Relaxed structures from a DFT study of an adatom of Ti on free-standing monolayer SnO

They can include metastable forms and reference structures, such as a clean host or a free molecule. Learned potentials proposed many of the starting structures, and made any amorphous part.

A slab (O50Sn50Ti, net moment 2 μB), relaxed in rev-vdW-DF2:
101
Lattice="19.0771 0 0 0 19.0771 0 0 0 18" pbc="T T F"
Sn 16.425 16.463 6.831
Sn 5.663 1.921 8.432
Sn 9.688 2.102 8.448
Sn 1.869 5.706 8.431
Sn 13.451 5.883 8.412
Sn 17.312 5.881 8.36
Sn 13.287 9.553 8.419
Sn 2.051 9.732 8.448
Sn 17.305 9.785 8.402
Sn 9.499 13.332 8.417
Sn 5.829 13.499 8.411
Sn 9.734 17.35 8.398
Sn 5.833 17.365 8.359
Sn 1.694 1.744 8.507
Sn 13.519 2.03 8.53
Sn 5.556 5.602 8.495
Sn 9.478 5.712 8.492
Sn 9.362 9.412 8.476
Sn 5.659 9.523 8.49
Sn 13.237 13.283 8.515
Sn 1.983 13.571 8.531
Sn 17.094 1.78 8.569
Sn 17.088 13.585 8.635
Sn 1.733 17.148 8.571
Sn 13.534 17.131 8.632
O 15.31 9.643 9.441
O 9.589 15.354 9.438
O 7.681 2.017 9.476
O 17.229 3.902 9.453
O 11.498 5.815 9.526
O 15.456 5.961 9.526
O 1.965 7.723 9.476
O 17.36 7.874 9.518
O 5.759 11.544 9.522
O 5.91 15.507 9.522
Ti 16.912 16.959 9.523
O 3.855 17.285 9.454
O 7.825 17.409 9.519
O 9.726 0.241 9.594
O 3.641 1.77 9.552
O 1.719 3.686 9.556
O 13.555 4.045 9.628
O 7.475 5.603 9.61
O 5.552 7.519 9.611
O 11.297 9.435 9.559
O 0.195 9.772 9.6
O 9.381 11.345 9.561
O 3.995 13.606 9.632
O 5.781 0.1 9.684
O 13.471 0.091 9.692
O 11.65 2.118 9.659
O 5.554 3.689 9.732
O 3.639 5.598 9.728
O 0.047 5.825 9.682
O 9.388 7.52 9.745
O 13.408 7.728 9.688
O 7.466 9.436 9.743
O 13.216 11.342 9.7
O 2.071 11.698 9.653
O 11.291 13.261 9.694
O 15.11 13.268 9.718
O 0.049 13.523 9.696
O 7.672 13.454 9.686
O 13.219 15.154 9.718
O 18.889 1.766 9.821
O 9.602 3.905 9.78
O 3.852 9.644 9.781
O 17.225 11.532 9.782
O 11.481 17.267 9.776
O 1.718 18.943 9.825
O 15.334 2.019 9.877
O 1.973 15.39 9.877
O 18.852 17.014 9.894
O 16.961 18.9 9.891
O 16.988 15.139 10.269
O 15.09 17.031 10.264
Sn 7.76 0.155 10.742
Sn 0.105 7.804 10.743
Sn 15.41 7.808 10.716
Sn 7.756 15.457 10.714
Sn 11.533 0.137 10.846
Sn 3.623 3.671 10.818
Sn 7.58 3.773 10.826
Sn 18.991 3.856 10.795
Sn 11.589 3.985 10.826
Sn 15.421 4.064 10.789
Sn 3.722 7.623 10.825
Sn 11.426 7.628 10.806
Sn 11.291 11.341 10.805
Sn 15.236 11.37 10.825
Sn 7.573 11.473 10.804
Sn 0.094 11.582 10.848
Sn 3.933 11.635 10.825
Sn 11.319 15.279 10.822
Sn 4.017 15.474 10.789
Sn 3.81 19.046 10.796
Sn 7.465 7.515 10.855
Sn 18.968 19.02 11.041
Sn 15.138 0.15 11.108
Sn 0.105 15.19 11.112
Sn 14.934 14.981 11.169

A slab (O50Sn50Ti, charge -1, net moment 3 μB), relaxed in r2SCAN+rVV10:
101
Lattice="18.7767 0 0 0 18.7767 0 0 0 18" pbc="T T F"
Sn 2.14 12.878 6.834
Sn 16.965 13.081 7.018
Sn 17.206 16.595 7.013
Sn 1.938 16.826 7.028
Sn 13.337 1.68 7.1
Sn 16.98 1.876 7.066
Sn 9.585 5.432 7.143
Sn 5.845 9.175 7.121
Sn 1.905 9.31 7.131
Sn 5.712 13.107 7.135
Sn 13.137 16.822 7.061
Sn 9.409 1.798 7.161
Sn 1.745 1.989 7.24
Sn 5.497 1.99 7.205
Sn 5.677 5.551 7.178
Sn 13.223 5.602 7.161
Sn 1.74 5.727 7.221
Sn 16.781 5.791 7.202
Sn 9.474 9.34 7.179
Sn 13.029 9.516 7.203
Sn 16.782 9.522 7.179
Sn 9.294 13.278 7.224
Sn 13.027 13.277 7.238
Sn 5.496 17.008 7.183
Sn 9.221 17.013 7.205
O 0.174 12.661 7.599
O 2.353 14.838 7.611
O 15.219 16.687 7.939
O 17.117 18.574 7.955
O 11.449 1.683 8.188
O 7.452 1.943 8.246
O 13.337 3.564 8.192
O 16.803 3.841 8.208
O 7.695 5.445 8.225
O 9.578 7.321 8.225
O 13.077 7.559 8.244
O 3.946 9.174 8.164
O 18.707 9.466 8.233
O 5.847 11.067 8.172
O 5.556 15.081 8.237
O 11.171 16.994 8.208
O 15.227 1.669 8.344
O 3.696 5.673 8.256
O 2.105 11.059 8.341
O 9.354 11.321 8.259
O 3.964 12.908 8.343
O 13.344 18.57 8.344
O 1.772 0.15 8.357
O 5.478 0.161 8.365
O 18.628 1.961 8.429
O 3.619 2.051 8.388
O 9.57 3.565 8.399
O 1.701 3.9 8.429
O 11.454 5.443 8.397
O 18.605 5.8 8.39
O 5.819 7.317 8.414
O 16.733 7.68 8.392
O 7.71 9.2 8.412
O 14.855 9.537 8.365
O 12.968 11.399 8.378
O 16.767 11.382 8.355
O 11.124 13.323 8.431
O 14.859 13.254 8.362
O 17.078 14.776 8.367
O 9.217 15.189 8.393
O 13.059 15.177 8.429
O 0.245 16.713 8.382
O 3.641 17.019 8.364
O 7.335 17.059 8.399
O 9.317 0.076 8.477
O 5.594 3.823 8.489
O 14.944 5.695 8.478
O 1.82 7.568 8.455
O 11.201 9.42 8.493
O 7.455 13.192 8.46
Sn 15.293 18.499 9.238
Sn 0.125 11.427 9.303
Sn 3.595 14.886 9.308
Sn 3.948 11.067 9.426
Sn 15.139 15.08 9.428
Sn 18.723 18.65 9.442
Sn 3.601 0.077 9.531
Sn 7.37 0.127 9.541
Sn 11.471 3.544 9.459
Sn 7.582 3.703 9.508
Sn 15.073 3.679 9.475
Sn 18.602 3.857 9.533
Sn 7.711 7.31 9.486
Sn 11.319 7.431 9.508
Sn 3.819 7.475 9.486
Sn 14.893 7.644 9.539
Sn 18.669 7.692 9.533
Sn 7.55 11.195 9.489
Sn 14.939 11.418 9.528
Sn 7.327 15.122 9.538
Sn 11.162 15.197 9.534
Sn 11.334 18.725 9.473
Sn 3.65 3.873 9.558
Sn 11.152 11.367 9.558
Sn 18.654 15.13 9.874
Ti 16.756 16.997 11.166

A slab (O50Sn50Ti, charge -1, net moment 3 μB), relaxed in rev-vdW-DF2:
101
Lattice="19.0771 0 0 0 19.0771 0 0 0 18" pbc="T T F"
Sn 2.183 13.076 6.852
Sn 17.249 13.276 7.038
Sn 17.489 16.854 6.993
Sn 1.985 17.084 7.046
Sn 13.566 1.694 7.106
Sn 17.259 1.91 7.066
Sn 5.959 9.304 7.132
Sn 1.946 9.448 7.147
Sn 5.817 13.308 7.148
Sn 13.349 17.086 7.062
Sn 9.566 1.821 7.179
Sn 5.576 2.032 7.224
Sn 9.758 5.501 7.159
Sn 5.777 5.63 7.194
Sn 13.441 5.688 7.179
Sn 1.761 5.829 7.235
Sn 17.036 5.899 7.221
Sn 9.638 9.483 7.194
Sn 13.23 9.68 7.222
Sn 17.04 9.678 7.203
Sn 9.436 13.501 7.237
Sn 5.58 17.293 7.205
Sn 9.358 17.301 7.222
Sn 1.762 2.027 7.254
Sn 13.232 13.503 7.252
O 0.188 12.847 7.622
O 2.41 15.066 7.632
O 15.475 16.94 7.91
O 17.406 18.863 7.921
O 11.649 1.694 8.195
O 13.568 3.606 8.2
O 17.071 3.911 8.214
O 7.836 5.514 8.238
O 9.751 7.422 8.237
O 4.029 9.304 8.173
O 19.007 9.611 8.249
O 5.962 11.229 8.18
O 11.346 17.27 8.213
O 7.57 1.979 8.257
O 3.756 5.765 8.264
O 13.283 7.684 8.254
O 9.505 11.506 8.264
O 5.651 15.323 8.251
O 1.796 0.151 8.364
O 5.551 0.183 8.394
O 15.49 1.683 8.356
O 3.659 2.1 8.41
O 9.741 3.606 8.431
O 1.71 3.978 8.447
O 11.655 5.514 8.43
O 18.889 5.913 8.408
O 5.931 7.416 8.44
O 16.983 7.819 8.428
O 7.853 9.331 8.438
O 15.075 9.706 8.396
O 2.156 11.218 8.366
O 13.162 11.602 8.4
O 17.038 11.561 8.396
O 4.046 13.099 8.364
O 15.104 13.472 8.367
O 11.289 13.556 8.449
O 17.363 15.011 8.38
O 9.348 15.449 8.411
O 0.251 16.971 8.391
O 3.702 17.29 8.403
O 7.439 17.352 8.431
O 13.575 18.852 8.358
O 9.466 0.084 8.516
O 18.918 1.994 8.457
O 5.683 3.886 8.527
O 15.178 5.789 8.517
O 1.854 7.69 8.491
O 11.38 9.575 8.53
O 7.576 13.403 8.492
O 13.27 15.43 8.457
Sn 15.562 18.776 9.238
Sn 0.137 11.584 9.331
Sn 3.68 15.116 9.334
Sn 4.032 11.227 9.449
Sn 15.396 15.332 9.438
Sn 19.012 18.936 9.448
Sn 11.675 3.583 9.486
Sn 15.321 3.73 9.497
Sn 7.71 3.756 9.537
Sn 7.853 7.41 9.512
Sn 11.508 7.546 9.537
Sn 3.891 7.586 9.51
Sn 7.682 11.367 9.512
Sn 11.527 19.02 9.496
Sn 3.646 0.088 9.563
Sn 7.481 0.144 9.575
Sn 3.698 3.945 9.586
Sn 18.889 3.927 9.558
Sn 15.117 7.775 9.575
Sn 18.963 7.817 9.566
Sn 11.322 11.563 9.585
Sn 15.169 11.616 9.561
Sn 7.444 15.371 9.568
Sn 11.335 15.454 9.559
Sn 18.952 15.375 9.887
Ti 17.048 17.259 11.148

A slab (O50Sn50Ti, charge -2, net moment 4 μB), relaxed in r2SCAN+rVV10:
101
Lattice="18.7767 0 0 0 18.7767 0 0 0 18" pbc="T T F"
Sn 1.965 2.068 6.775
Sn 2.017 12.914 6.753
Sn 16.958 13.157 6.843
Sn 1.957 16.861 6.836
Sn 16.987 1.833 6.883
Sn 9.596 5.516 6.95
Sn 1.783 5.747 6.939
Sn 5.79 5.73 6.904
Sn 1.804 9.302 6.93
Sn 5.822 9.263 6.905
Sn 9.594 9.444 6.945
Sn 13.081 16.903 6.904
Sn 17.229 16.871 6.858
Sn 13.208 1.646 7.009
Sn 9.317 1.756 7.012
Sn 5.555 2.01 6.963
Sn 13.148 5.509 7.003
Sn 16.7 5.613 6.969
Sn 16.699 9.449 6.965
Sn 13.107 9.497 6.994
Sn 5.629 13.011 6.962
Sn 9.309 13.28 7.015
Sn 13.137 13.377 7.004
Sn 5.446 16.913 7.007
Sn 9.124 16.929 7.061
O 2.195 0.158 7.576
O 0.084 12.733 7.623
O 2.208 14.802 7.612
O 0.085 2.234 7.748
O 15.184 16.878 7.713
O 3.83 5.835 7.887
O 3.853 9.194 7.882
O 16.703 3.688 8.045
O 9.671 7.471 7.972
O 13.08 7.503 8.016
O 18.572 9.393 8.05
O 17.078 14.997 8.04
O 11.081 16.922 8.047
O 17.102 18.729 8.045
O 5.456 0.118 8.081
O 11.281 1.649 8.097
O 3.752 2.206 8.148
O 13.179 3.526 8.098
O 9.478 3.6 8.15
O 5.724 3.968 8.115
O 7.774 5.635 8.078
O 18.549 5.681 8.068
O 16.659 7.545 8.103
O 7.801 9.329 8.098
O 5.788 11.027 8.104
O 9.476 11.391 8.098
O 16.684 11.358 8.073
O 13.101 11.482 8.076
O 3.848 12.812 8.14
O 11.231 13.389 8.133
O 5.507 14.926 8.054
O 15.046 1.634 8.214
O 7.406 1.928 8.155
O 1.898 4.094 8.243
O 1.747 7.529 8.225
O 5.883 7.497 8.216
O 14.848 9.475 8.248
O 1.948 10.982 8.217
O 7.44 13.099 8.206
O 14.964 13.368 8.189
O 0.322 16.856 8.25
O 3.67 16.882 8.237
O 11.372 5.462 8.271
O 14.883 5.576 8.277
O 11.341 9.507 8.288
O 9.173 15.096 8.264
O 13.132 15.255 8.273
O 7.241 16.933 8.27
O 13.172 18.554 8.272
O 9.188 18.758 8.29
Sn 3.52 0.129 9.173
Sn 18.745 3.755 9.191
Sn 3.814 7.514 9.216
Sn 18.765 11.312 9.159
Sn 3.571 14.858 9.173
Sn 15.164 15.226 9.165
Sn 15.194 18.534 9.174
Sn 11.329 3.544 9.319
Sn 15.008 3.583 9.328
Sn 7.558 3.798 9.289
Sn 3.781 4.011 9.268
Sn 7.781 7.48 9.259
Sn 11.351 7.487 9.306
Sn 14.883 7.53 9.327
Sn 18.585 7.54 9.265
Sn 3.834 11.012 9.256
Sn 7.596 11.193 9.291
Sn 14.953 11.446 9.315
Sn 11.288 11.451 9.315
Sn 11.171 15.169 9.348
Sn 11.196 18.666 9.343
Sn 7.249 0.067 9.363
Sn 7.265 14.998 9.363
Sn 18.481 15.316 9.698
Sn 18.498 18.393 9.704
Ti 16.417 16.865 11.247

A slab (O50Sn50Ti, charge -2, net moment 4 μB), relaxed in rev-vdW-DF2:
101
Lattice="19.0771 0 0 0 19.0771 0 0 0 18" pbc="T T F"
Sn 2.01 2.132 6.784
Sn 2.049 13.117 6.765
Sn 2.007 17.155 6.834
Sn 17.267 1.876 6.892
Sn 5.906 5.837 6.923
Sn 5.927 9.408 6.921
Sn 17.256 13.376 6.869
Sn 13.302 17.172 6.913
Sn 17.513 17.151 6.869
Sn 13.415 1.656 7.012
Sn 9.467 1.778 7.017
Sn 5.665 2.068 6.972
Sn 9.776 5.619 6.958
Sn 13.354 5.596 7.016
Sn 16.953 5.7 6.982
Sn 1.818 5.847 6.96
Sn 1.835 9.436 6.951
Sn 9.77 9.614 6.956
Sn 16.953 9.598 6.979
Sn 13.329 9.67 7.011
Sn 5.709 13.206 6.97
Sn 9.457 13.501 7.022
Sn 13.368 13.614 7.012
Sn 5.535 17.184 7.01
Sn 9.26 17.192 7.066
O 2.269 0.189 7.561
O 2.277 15.049 7.578
O 0.103 12.939 7.677
O 15.443 17.155 7.721
O 0.095 2.29 7.765
O 3.909 5.937 7.9
O 3.928 9.33 7.895
O 9.857 7.611 7.979
O 13.293 7.634 8.019
O 11.254 17.186 8.042
O 5.554 0.137 8.076
O 11.453 1.655 8.107
O 13.376 3.567 8.101
O 9.647 3.658 8.147
O 16.963 3.746 8.071
O 5.849 4.057 8.142
O 7.935 5.743 8.096
O 18.835 5.776 8.078
O 16.901 7.658 8.121
O 7.947 9.487 8.111
O 18.852 9.525 8.061
O 5.885 11.197 8.126
O 16.955 11.542 8.089
O 9.637 11.592 8.119
O 13.327 11.697 8.094
O 11.416 13.622 8.131
O 5.583 15.152 8.06
O 17.381 15.257 8.074
O 17.387 19.041 8.066
O 15.282 1.656 8.217
O 7.537 1.97 8.18
O 3.833 2.278 8.159
O 3.892 12.993 8.153
O 7.552 13.305 8.215
O 15.234 13.604 8.197
O 1.935 4.183 8.284
O 11.564 5.555 8.308
O 15.102 5.654 8.307
O 1.778 7.646 8.263
O 6.001 7.622 8.253
O 15.082 9.639 8.289
O 11.542 9.687 8.315
O 1.973 11.115 8.264
O 9.308 15.337 8.287
O 13.354 15.507 8.301
O 0.356 17.152 8.273
O 3.736 17.167 8.258
O 7.34 17.197 8.291
O 13.381 18.841 8.295
O 9.322 19.045 8.302
Sn 3.598 0.152 9.182
Sn 19.045 3.831 9.22
Sn 3.888 7.635 9.245
Sn 19.065 11.466 9.195
Sn 3.626 15.103 9.18
Sn 15.43 15.484 9.195
Sn 15.447 18.837 9.198
Sn 11.513 3.591 9.337
Sn 15.234 3.628 9.349
Sn 7.709 3.871 9.312
Sn 3.859 4.095 9.297
Sn 7.936 7.614 9.285
Sn 11.549 7.623 9.33
Sn 18.868 7.654 9.29
Sn 3.895 11.174 9.286
Sn 7.725 11.379 9.314
Sn 15.203 11.65 9.341
Sn 11.483 11.663 9.337
Sn 7.363 0.068 9.383
Sn 15.11 7.649 9.356
Sn 7.37 15.233 9.384
Sn 11.352 15.418 9.364
Sn 11.371 18.951 9.359
Sn 18.825 15.583 9.722
Sn 18.831 18.724 9.714
Ti 16.778 17.155 11.235
